Relaxed structures from a DFT study of interstitial Ni at the As core of the 30° Shockley partial in GaAs (F-43m)

They can include metastable forms and reference structures, such as a clean host or a free molecule. Learned potentials proposed many of the starting structures, and made any amorphous part.

The defect in the dipole's cell (As288Ga288Ni, charge -1, net moment 1 μB), relaxed in r2SCAN:
577
Lattice="21.4436 -19.6645 0.9696 20.3312 19.6645 -0.8532 0 0 16.0337" pbc="T T T"
As 12.496 9.404 -0.368
Ga 28.731 10.253 -0.28
As 17.196 6.133 -0.191
As 24.157 6.128 -0.155
Ga 19.516 6.942 -0.156
Ga 26.463 6.949 -0.206
As 19.492 9.397 -0.166
As 26.433 9.402 -0.206
Ga 14.829 10.214 -0.239
Ga 21.808 10.212 -0.158
As 14.856 12.675 -0.209
Ga 24.222 3.675 -0.103
As 21.814 12.668 -0.12
Ga 17.187 13.487 -0.134
Ga 24.126 13.49 -0.144
As 24.168 15.945 -0.067
As 17.251 15.942 -0.046
Ga 19.582 16.776 -0.018
As 12.891 -0.415 0.095
Ga 15.163 0.407 0.051
Ga 26.863 -2.858 0.23
Ga 12.955 -2.865 0.27
As 31.644 -3.586 0.39
Ga 10.691 -6.156 0.512
Ga 31.625 -6.068 0.489
As 10.66 -3.683 0.499
As 8.386 -6.971 0.611
Ga 6.147 -2.883 0.73
Ga 33.999 -2.808 0.859
As 6.266 -0.423 0.871
Ga 3.997 0.42 0.973
As 41.215 -0.425 1.098
Ni 9.942 -1.181 1.151
Ga 38.929 0.412 1.159
As 4.231 2.877 1.205
As 34.161 -0.365 1.278
Ga 6.586 3.684 1.268
As 6.641 6.144 1.362
Ga 34.489 3.75 1.504
As 34.528 6.192 1.533
Ga 8.988 6.924 1.543
Ga 11.329 10.252 1.61
As 11.4 2.782 1.665
As 32.19 2.998 1.673
As 13.683 6.113 1.713
Ga 29.91 7.004 1.671
As 29.893 9.444 1.696
Ga 13.721 3.647 1.785
Ga 27.681 3.682 1.847
As 27.624 6.139 1.789
Ga 16.009 6.937 1.798
Ga 22.992 6.936 1.85
As 15.998 9.396 1.779
As 22.96 9.387 1.843
Ga 18.323 10.211 1.835
Ga 25.268 10.201 1.809
As 25.254 12.648 1.848
As 30.044 -0.408 1.95
As 18.436 2.856 1.898
As 25.385 2.857 1.905
Ga 20.746 3.67 1.912
As 20.681 6.123 1.856
As 18.339 12.668 1.873
Ga 20.66 13.489 1.894
As 23.225 -0.42 2.038
Ga 18.589 0.406 2.046
Ga 25.524 0.404 2.002
As 20.711 15.944 1.978
Ga 23.03 16.78 1.961
As 16.302 -0.416 2.08
Ga 11.622 0.347 2.083
As 18.73 -16.789 2.208
Ga 21.043 -15.96 2.175
As 21.109 -13.504 2.249
Ga 21.104 -6.138 2.25
As 21.047 -3.685 2.179
Ga 16.403 -2.867 2.198
Ga 23.358 -2.871 2.183
Ga 16.5 -12.667 2.309
Ga 23.43 -12.686 2.258
As 16.505 -10.218 2.33
As 23.453 -10.229 2.284
Ga 18.814 -9.404 2.286
Ga 25.778 -9.416 2.327
As 18.792 -6.952 2.265
As 25.77 -6.958 2.3
Ga 14.159 -6.142 2.34
As 14.106 -3.693 2.277
As 28.054 -3.68 2.278
Ga 30.374 -2.821 2.316
Ga 28.095 -6.136 2.371
Ga 32.17 0.657 2.373
As 30.451 -10.261 2.474
Ga 11.874 -9.421 2.451
As 11.86 -6.973 2.481
As 32.794 -6.935 2.53
Ga 7.223 -6.206 2.643
As 7.2 -3.771 2.725
Ga 9.478 -2.978 2.672
Ga 35.135 -6.151 2.753
As 35.189 -3.693 2.841
Ga 37.545 -2.891 2.936
Ga 7.424 0.386 2.901
As 2.838 -0.419 2.965
Ga 0.553 0.417 3.023
As 37.786 -0.437 3.146
Ga 35.505 0.366 3.243
As 9.605 -0.521 3.331
As 7.75 2.832 3.276
As 35.616 2.855 3.458
Ga 10.139 3.567 3.586
As 10.156 6.061 3.581
Ga 33.38 6.997 3.554
As 12.492 9.399 3.641
Ga 31.085 3.851 3.687
As 31.052 6.266 3.678
Ga 12.484 6.92 3.688
Ga 28.736 10.22 3.727
As 14.936 2.838 3.828
As 28.843 2.863 3.838
As 17.191 6.123 3.817
Ga 26.465 6.946 3.8
As 19.488 9.391 3.841
As 26.432 9.395 3.801
Ga 14.823 10.215 3.77
As 14.845 12.68 3.802
As 21.92 2.852 3.925
Ga 17.25 3.669 3.881
Ga 24.221 3.67 3.904
As 24.16 6.123 3.851
Ga 19.511 6.937 3.852
Ga 21.804 10.208 3.851
As 21.807 12.663 3.889
Ga 17.177 13.487 3.88
Ga 24.119 13.484 3.868
As 19.775 -0.418 4.049
As 26.632 -0.422 4.05
Ga 22.066 0.401 4.032
Ga 28.916 0.382 3.975
As 17.231 15.944 3.974
As 24.146 15.939 3.95
Ga 19.56 16.777 3.996
As 12.846 -0.432 4.142
Ga 15.132 0.391 4.077
As 22.182 -16.785 4.172
Ga 17.578 -15.964 4.229
Ga 24.514 -15.957 4.182
As 17.58 -3.69 4.2
As 24.535 -3.693 4.211
Ga 19.88 -2.869 4.173
Ga 26.851 -2.866 4.246
As 17.641 -13.505 4.296
As 24.586 -13.5 4.264
Ga 19.952 -12.684 4.261
Ga 26.92 -12.689 4.326
As 19.968 -10.228 4.286
As 26.952 -10.225 4.346
Ga 15.351 -9.408 4.345
Ga 22.285 -9.412 4.284
As 15.33 -6.961 4.328
As 22.269 -6.957 4.263
Ga 17.634 -6.14 4.27
Ga 24.589 -6.146 4.288
Ga 12.964 -2.877 4.293
As 13.048 -10.231 4.427
As 29.299 -6.935 4.402
As 31.659 -3.584 4.395
Ga 29.287 -9.41 4.451
Ga 10.709 -6.218 4.526
Ga 31.629 -6.068 4.495
As 8.394 -7.004 4.618
As 10.704 -3.783 4.573
Ga 6.117 -2.885 4.761
Ga 34.039 -2.845 4.851
As 6.239 -0.421 4.897
Ga 32.255 0.652 4.857
Ga 3.975 0.425 4.997
As 41.154 -0.422 5.125
Ga 38.866 0.413 5.199
As 4.222 2.88 5.215
As 34.376 -0.431 5.274
Ga 6.579 3.683 5.269
As 6.637 6.143 5.37
Ga 34.511 3.753 5.48
As 34.536 6.193 5.538
Ga 8.984 6.923 5.546
As 32.228 2.976 5.636
Ga 11.326 10.251 5.617
As 11.379 2.767 5.677
As 13.675 6.1 5.72
Ga 29.905 7.002 5.712
As 29.894 9.436 5.72
Ga 13.716 3.631 5.791
Ga 27.672 3.682 5.826
As 27.619 6.137 5.798
Ga 16.004 6.928 5.804
As 15.994 9.388 5.784
Ga 18.32 10.203 5.842
Ga 25.27 10.198 5.816
As 30.244 -0.351 5.944
As 18.444 2.855 5.903
As 25.378 2.854 5.914
Ga 20.752 3.67 5.919
As 20.684 6.122 5.863
Ga 22.995 6.935 5.855
As 22.961 9.386 5.85
As 25.258 12.646 5.855
As 18.336 12.659 5.879
Ga 20.654 13.482 5.901
Ga 18.623 0.406 6.04
Ga 25.488 0.401 6.04
As 20.697 15.938 5.984
Ga 23.007 16.777 5.969
As 16.347 -0.427 6.062
As 23.202 -0.424 6.065
As 18.712 -16.787 6.221
Ga 21.029 -15.957 6.187
As 21.046 -3.689 6.192
Ga 16.428 -2.878 6.203
Ga 23.355 -2.874 6.195
Ga 11.639 0.347 6.165
As 21.101 -13.5 6.259
Ga 16.506 -12.666 6.315
Ga 23.423 -12.679 6.268
As 16.507 -10.218 6.341
As 23.451 -10.222 6.293
Ga 18.815 -9.405 6.296
Ga 25.779 -9.408 6.338
As 18.793 -6.954 6.278
As 25.777 -6.949 6.308
Ga 14.176 -6.168 6.344
Ga 21.103 -6.14 6.261
As 14.14 -3.719 6.275
As 28.077 -3.66 6.282
Ga 30.402 -2.784 6.314
Ga 28.106 -6.122 6.377
As 30.449 -10.263 6.482
Ga 11.891 -9.476 6.456
As 11.895 -7.05 6.47
As 32.789 -6.935 6.54
Ga 7.23 -6.21 6.64
Ga 9.535 -3.026 6.616
As 7.226 -3.772 6.72
Ga 35.128 -6.149 6.773
As 35.172 -3.689 6.876
Ga 7.33 0.416 6.944
Ga 37.522 -2.877 6.957
As 2.801 -0.421 6.964
Ga 0.534 0.423 7.019
As 9.518 -0.623 7.196
As 37.701 -0.417 7.2
Ga 35.407 0.447 7.333
As 7.752 2.84 7.284
As 35.595 2.906 7.482
Ga 10.15 3.583 7.603
As 10.154 6.07 7.588
Ga 33.381 6.976 7.571
As 12.492 9.4 7.647
Ga 31.086 3.727 7.675
As 31.073 6.177 7.679
Ga 12.486 6.923 7.694
Ga 28.727 10.225 7.733
As 14.95 2.844 7.832
As 28.814 2.884 7.838
As 17.196 6.128 7.823
Ga 26.46 6.938 7.811
As 19.488 9.392 7.85
As 26.429 9.388 7.809
Ga 14.826 10.21 7.777
As 14.851 12.672 7.808
Ga 29.002 0.44 7.91
As 21.92 2.851 7.937
Ga 17.261 3.675 7.885
Ga 24.222 3.671 7.914
As 24.154 6.123 7.862
Ga 19.515 6.939 7.859
Ga 21.805 10.207 7.859
As 21.805 12.661 7.896
Ga 17.181 13.484 7.885
Ga 24.116 13.479 7.871
As 24.136 15.932 7.947
As 26.703 -0.411 8.028
Ga 15.214 0.403 8.048
As 17.239 15.94 7.973
Ga 19.566 16.775 8.005
As 12.966 -0.464 8.096
As 19.754 -0.419 8.074
Ga 22.046 0.399 8.056
As 22.178 -16.781 8.179
Ga 17.575 -15.957 8.247
Ga 24.508 -15.95 8.19
As 17.58 -3.693 8.218
As 24.543 -3.685 8.219
Ga 19.88 -2.87 8.186
Ga 26.862 -2.859 8.247
As 17.637 -13.499 8.31
As 24.582 -13.495 8.272
Ga 19.949 -12.681 8.274
Ga 26.919 -12.692 8.336
As 19.969 -10.225 8.298
Ga 22.286 -9.409 8.295
As 15.329 -6.969 8.347
As 22.273 -6.954 8.273
Ga 17.632 -6.144 8.285
Ga 24.594 -6.14 8.296
Ga 12.996 -2.92 8.284
As 26.95 -10.228 8.355
Ga 15.347 -9.419 8.358
As 29.295 -6.936 8.411
As 31.643 -3.585 8.407
As 13.045 -10.249 8.454
Ga 29.284 -9.411 8.459
Ga 10.737 -6.311 8.492
Ga 31.623 -6.068 8.506
As 10.766 -3.904 8.485
As 8.396 -7.007 8.618
Ga 6.104 -2.9 8.744
Ga 33.999 -2.806 8.876
As 6.138 -0.429 8.891
Ga 3.898 0.44 8.996
As 41.186 -0.426 9.135
Ga 38.909 0.414 9.187
As 4.217 2.885 9.222
As 34.163 -0.364 9.297
Ga 6.587 3.676 9.284
As 6.637 6.138 9.382
Ga 34.489 3.75 9.529
As 34.528 6.191 9.566
Ga 8.984 6.925 9.557
Ga 11.328 10.251 9.625
As 9.579 -0.627 9.749
As 11.429 2.803 9.673
As 32.19 2.998 9.693
As 13.69 6.126 9.725
Ga 29.91 6.997 9.689
As 29.895 9.434 9.714
Ga 13.746 3.666 9.795
As 27.624 6.135 9.807
Ga 16.017 6.942 9.813
As 16.001 9.399 9.795
Ga 25.273 10.205 9.822
As 18.44 2.856 9.914
As 25.385 2.856 9.923
Ga 20.749 3.671 9.928
Ga 27.681 3.679 9.865
As 20.683 6.124 9.872
Ga 22.994 6.938 9.866
As 22.964 9.39 9.858
Ga 18.326 10.212 9.852
As 18.338 12.668 9.89
As 25.267 12.655 9.855
Ga 20.658 13.487 9.911
As 30.045 -0.407 9.969
Ga 11.773 0.383 10.029
Ga 25.526 0.403 10.023
As 20.704 15.942 9.995
Ga 23.02 16.776 9.978
As 16.306 -0.42 10.097
As 23.228 -0.42 10.062
Ga 18.594 0.407 10.066
As 18.721 -16.787 10.228
Ga 21.033 -15.955 10.197
As 21.05 -3.687 10.203
Ga 16.422 -2.873 10.217
Ga 23.36 -2.871 10.203
As 21.103 -13.5 10.269
Ga 16.5 -12.668 10.332
Ga 23.424 -12.681 10.28
As 23.45 -10.225 10.304
Ga 18.814 -9.406 10.308
Ga 25.775 -9.413 10.347
As 18.794 -6.954 10.291
As 25.769 -6.956 10.318
Ga 21.105 -6.139 10.271
As 14.135 -3.713 10.298
As 28.054 -3.679 10.295
Ga 30.374 -2.821 10.333
As 16.505 -10.219 10.356
Ga 14.168 -6.163 10.358
Ga 28.095 -6.135 10.388
Ga 9.563 -3.011 10.4
Ga 32.171 0.657 10.394
As 30.449 -10.261 10.489
Ga 11.886 -9.457 10.479
As 11.88 -7.024 10.502
As 32.792 -6.936 10.546
Ga 7.239 -6.195 10.637
As 7.255 -3.753 10.693
Ga 35.133 -6.151 10.771
Ga 7.497 0.399 10.776
As 35.187 -3.693 10.86
Ga 37.542 -2.891 10.958
As 2.814 -0.424 10.998
Ga 0.536 0.421 11.056
As 37.781 -0.438 11.176
Ga 35.502 0.365 11.269
As 7.804 2.82 11.276
As 35.615 2.854 11.482
Ga 10.182 3.589 11.605
As 10.165 6.075 11.592
Ga 33.377 7.008 11.589
Ga 31.085 3.853 11.708
As 31.051 6.269 11.7
Ga 12.495 6.93 11.704
As 12.496 9.406 11.657
Ga 28.738 10.23 11.737
As 14.938 2.854 11.843
As 17.195 6.127 11.833
Ga 26.466 6.951 11.816
As 26.434 9.401 11.816
Ga 14.828 10.22 11.787
As 14.848 12.683 11.819
As 21.919 2.854 11.944
As 28.844 2.865 11.857
Ga 17.258 3.672 11.897
Ga 24.221 3.672 11.921
As 24.161 6.126 11.869
Ga 19.515 6.94 11.869
As 19.492 9.395 11.858
Ga 21.809 10.212 11.867
As 21.818 12.668 11.902
Ga 17.181 13.489 11.898
Ga 24.132 13.49 11.876
As 24.176 15.947 11.947
Ga 28.917 0.383 11.993
As 17.236 15.945 11.993
Ga 19.567 16.776 12.018
As 12.8 -0.438 12.115
As 19.767 -0.416 12.074
As 26.634 -0.421 12.069
Ga 15.097 0.407 12.064
Ga 22.061 0.403 12.053
As 22.181 -16.782 12.19
Ga 24.514 -15.955 12.204
As 17.579 -3.687 12.228
As 24.536 -3.692 12.231
Ga 19.88 -2.868 12.195
Ga 17.575 -15.963 12.252
As 17.64 -13.505 12.318
As 24.585 -13.498 12.284
Ga 19.951 -12.684 12.283
Ga 26.921 -12.691 12.346
As 19.968 -10.228 12.308
Ga 22.285 -9.411 12.305
As 22.27 -6.957 12.284
Ga 17.63 -6.138 12.294
Ga 24.59 -6.145 12.307
Ga 12.956 -2.888 12.282
Ga 26.852 -2.866 12.265
As 26.952 -10.227 12.363
Ga 15.348 -9.404 12.37
As 15.325 -6.958 12.359
As 29.299 -6.936 12.419
As 10.671 -3.718 12.446
As 31.658 -3.585 12.413
As 13.043 -10.217 12.476
Ga 29.287 -9.411 12.468
Ga 10.693 -6.168 12.483
Ga 31.629 -6.069 12.512
As 8.392 -6.991 12.623
Ga 6.16 -2.889 12.74
As 6.382 -0.428 12.837
Ga 34.037 -2.846 12.87
Ga 32.253 0.653 12.877
Ga 4.074 0.414 12.955
As 41.159 -0.424 13.159
Ga 38.87 0.413 13.227
As 4.25 2.872 13.219
As 34.371 -0.433 13.296
Ga 6.607 3.665 13.281
As 6.65 6.132 13.378
Ga 34.509 3.755 13.503
As 34.536 6.196 13.563
Ga 8.992 6.924 13.564
Ga 11.33 10.253 13.635
As 11.406 2.81 13.691
As 32.227 2.978 13.655
As 13.686 6.123 13.738
Ga 29.906 7.019 13.73
As 29.89 9.459 13.738
Ga 13.733 3.661 13.812
Ga 27.673 3.689 13.843
As 27.621 6.146 13.816
Ga 16.014 6.941 13.822
As 16.002 9.399 13.801
Ga 25.272 10.205 13.832
As 18.439 2.858 13.923
As 25.379 2.859 13.931
Ga 20.749 3.671 13.937
As 20.684 6.124 13.88
Ga 22.995 6.938 13.872
As 22.963 9.39 13.867
Ga 18.328 10.211 13.859
As 18.347 12.667 13.895
As 25.262 12.653 13.869
Ga 20.668 13.49 13.916
As 30.243 -0.351 13.963
As 20.726 15.945 13.997
Ga 23.047 16.782 13.979
As 16.291 -0.413 14.074
As 23.201 -0.422 14.082
Ga 11.648 0.39 14.113
Ga 18.585 0.408 14.052
Ga 25.488 0.405 14.057
As 18.717 -16.788 14.24
Ga 21.034 -15.959 14.207
As 21.044 -3.687 14.213
Ga 16.402 -2.864 14.217
Ga 23.354 -2.872 14.214
As 21.105 -13.502 14.278
Ga 16.505 -12.663 14.336
Ga 23.426 -12.681 14.289
As 23.454 -10.224 14.312
Ga 18.814 -9.403 14.316
As 18.791 -6.952 14.299
As 25.779 -6.949 14.326
Ga 21.102 -6.138 14.28
As 14.108 -3.691 14.295
As 28.077 -3.66 14.3
Ga 30.402 -2.784 14.332
As 16.506 -10.214 14.363
Ga 25.78 -9.409 14.355
Ga 14.154 -6.139 14.361
Ga 28.107 -6.123 14.395
As 30.453 -10.262 14.498
Ga 11.868 -9.393 14.483
As 11.842 -6.939 14.497
Ga 9.517 -2.959 14.483
As 32.79 -6.935 14.557
Ga 7.231 -6.196 14.65
As 7.237 -3.762 14.721
Ga 35.13 -6.149 14.79
As 35.175 -3.69 14.894
As 9.613 -0.607 14.949
Ga 7.451 0.419 14.926
Ga 37.525 -2.879 14.975
As 2.893 -0.417 14.954
Ga 0.6 0.416 15.024
As 37.701 -0.419 15.22
As 7.771 2.849 15.305
Ga 35.408 0.445 15.351
As 35.599 2.903 15.497
Ga 10.159 3.588 15.627
As 10.161 6.075 15.607
Ga 33.372 7 15.583
Ga 31.085 3.734 15.691
As 31.071 6.186 15.695
Ga 12.49 6.928 15.716
Ga 29.001 0.443 15.926
As 14.945 2.853 15.855
As 28.815 2.888 15.854
Ga 17.255 3.68 15.906
As 26.703 -0.409 16.044
As 21.918 2.854 15.954
As 19.739 -0.415 16.08
Ga 22.035 0.401 16.067
As 22.197 -16.786 16.191
Ga 24.529 -15.963 16.203
As 17.563 -3.684 16.231
As 24.545 -3.685 16.235
Ga 19.867 -2.866 16.201
Ga 17.579 -15.958 16.264
As 17.641 -13.501 16.326
As 24.593 -13.505 16.285
Ga 19.952 -12.682 16.29
Ga 26.928 -12.698 16.346
As 19.972 -10.226 16.314
Ga 22.288 -9.409 16.312
As 22.275 -6.954 16.289
Ga 17.621 -6.136 16.298
Ga 24.595 -6.14 16.313
As 26.954 -10.232 16.368
Ga 15.341 -9.403 16.374
As 15.314 -6.953 16.36
As 29.296 -6.938 16.428
As 13.032 -10.215 16.462
Ga 29.287 -9.413 16.476
